Relaxed structures: In0.125Al0.875As0.0625Sb0.9375/AlAs0.3125Sb0.6875 on AlSb(001)

Each layer is strained to the substrate's lattice, and an alloy is one quasirandom cell.

Bulk In0.125Al0.875As0.0625Sb0.9375, strained in its (001) plane (14 Al, 1 As, 2 In and 15 Sb atoms), relaxed in r2SCAN+rVV10:
32
Lattice="8.7186 0 0 0 8.7186 0 0 0 12.3748" pbc="T T T"
Al 0.02 4.375 0.794
Al 4.342 4.374 0.796
Al 0.119 8.703 0.882
Al 4.243 8.701 0.885
Sb 6.54 -0.001 2.312
Sb 2.19 4.371 2.333
Sb 6.53 4.359 2.301
As 2.181 8.709 2.336
Al 2.194 2.083 3.76
Al 6.523 2.183 3.846
Al 6.522 6.534 3.844
Al 2.193 6.639 3.758
Sb 0.022 2.243 5.308
Sb 0.03 6.475 5.289
Sb 4.337 2.162 5.382
Sb 4.325 6.557 5.363
Al 0.034 4.371 6.91
Al 4.329 4.371 6.911
In 0.017 8.708 6.941
Al 4.34 8.707 6.934
Sb 6.541 4.441 8.43
Sb 2.181 4.36 8.505
Sb 6.453 8.634 8.51
Sb 2.264 0.001 8.585
Al 2.192 2.197 10.078
In 6.528 2.184 10.104
Al 2.191 6.523 10.079
Al 6.527 6.534 10.103
Sb 0.017 6.56 11.632
Sb 0.1 2.16 11.706
Sb 4.259 2.167 11.726
Sb 4.342 6.549 11.651

A superlattice of the two layers (46 Al, 11 As, 2 In and 37 Sb atoms), relaxed in r2SCAN:
96
Lattice="8.7186 0 0 0 8.7186 0 0 0 36.1065" pbc="T T T"
Al 0.035 4.369 0.652
Al 4.332 4.479 0.689
Al 0.098 8.708 0.797
Al 4.256 8.622 0.87
Sb 2.182 4.372 2.231
Sb 6.542 4.382 2.187
As 2.16 8.702 2.267
Sb 6.554 8.699 2.277
Al 2.195 2.086 3.684
Al 2.169 6.63 3.692
Al 6.521 2.202 3.76
Al 6.546 6.517 3.8
Sb 0.019 2.251 5.245
Sb 4.338 2.167 5.319
Sb 0.037 6.469 5.269
Sb 4.321 6.549 5.297
In 0.017 0.001 6.909
Al 0.036 4.361 6.883
Al 4.326 4.371 6.868
Al 4.338 8.705 6.885
Sb 6.537 4.437 8.401
Sb 2.185 4.356 8.482
Sb 6.445 8.635 8.486
Sb 2.27 0.004 8.567
Al 2.198 2.203 10.077
In 6.522 2.187 10.096
Al 2.195 6.516 10.071
Al 6.523 6.529 10.086
Sb 0.013 6.548 11.628
Sb 0.098 2.168 11.709
Sb 4.261 2.184 11.742
Sb 4.345 6.531 11.661
Al 0.01 4.377 13.201
Al 4.351 4.374 13.234
Al 0.118 8.699 13.251
Al 4.24 8.701 13.253
Sb 6.536 0 14.68
As 2.182 8.702 14.707
Sb 2.174 4.373 14.76
Sb 6.545 4.356 14.77
Al 2.176 2.057 16.16
Al 2.189 6.66 16.174
Al 6.54 2.133 16.284
Al 6.528 6.582 16.272
Sb 0.034 6.598 17.743
Sb 0.04 2.118 17.781
Sb 4.316 2.121 17.783
Sb 4.323 6.593 17.794
Al 0.031 4.382 19.216
Al 4.329 4.353 19.263
Al 4.251 0 19.43
Al 0.101 8.69 19.394
Sb 2.157 4.371 20.805
Sb 6.563 4.377 20.759
As 2.154 8.693 20.846
Sb 6.556 8.702 20.862
Al 2.077 2.082 22.218
Al 6.662 2.212 22.319
Al 2.166 6.621 22.295
Al 6.548 6.509 22.389
As 0.044 2.187 23.691
Sb 4.334 2.188 23.671
As 0.032 6.532 23.681
As 4.323 6.526 23.667
Al 4.353 8.608 25.05
Al 0.012 8.71 24.986
Al 0.11 4.372 25.053
Al 4.241 4.462 25.116
As 2.163 4.382 26.524
Sb 6.548 4.377 26.539
Sb 6.555 8.701 26.539
Sb 2.167 8.706 26.554
Al 2.18 2.302 27.962
Al 2.165 6.425 27.985
Al 6.535 2.171 28.074
Al 6.551 6.549 28.102
Sb 0.037 2.188 29.577
Sb 4.319 2.189 29.584
Sb 0.04 6.531 29.58
Sb 4.32 6.532 29.59
Al 4.365 4.358 31.144
Al 8.713 4.374 31.115
Al 0.134 8.703 31.129
Al 4.221 0.002 31.159
Sb 2.162 4.372 32.649
As 2.156 8.701 32.615
Sb 6.558 8.705 32.556
Sb 6.558 4.377 32.692
Al 2.078 2.064 34.025
Al 6.663 2.127 34.133
Al 2.167 6.648 34.097
Al 6.548 6.601 34.202
As 0.048 2.127 35.503
Sb 4.333 2.13 35.481
As 0.038 6.592 35.493
As 4.321 6.611 35.472
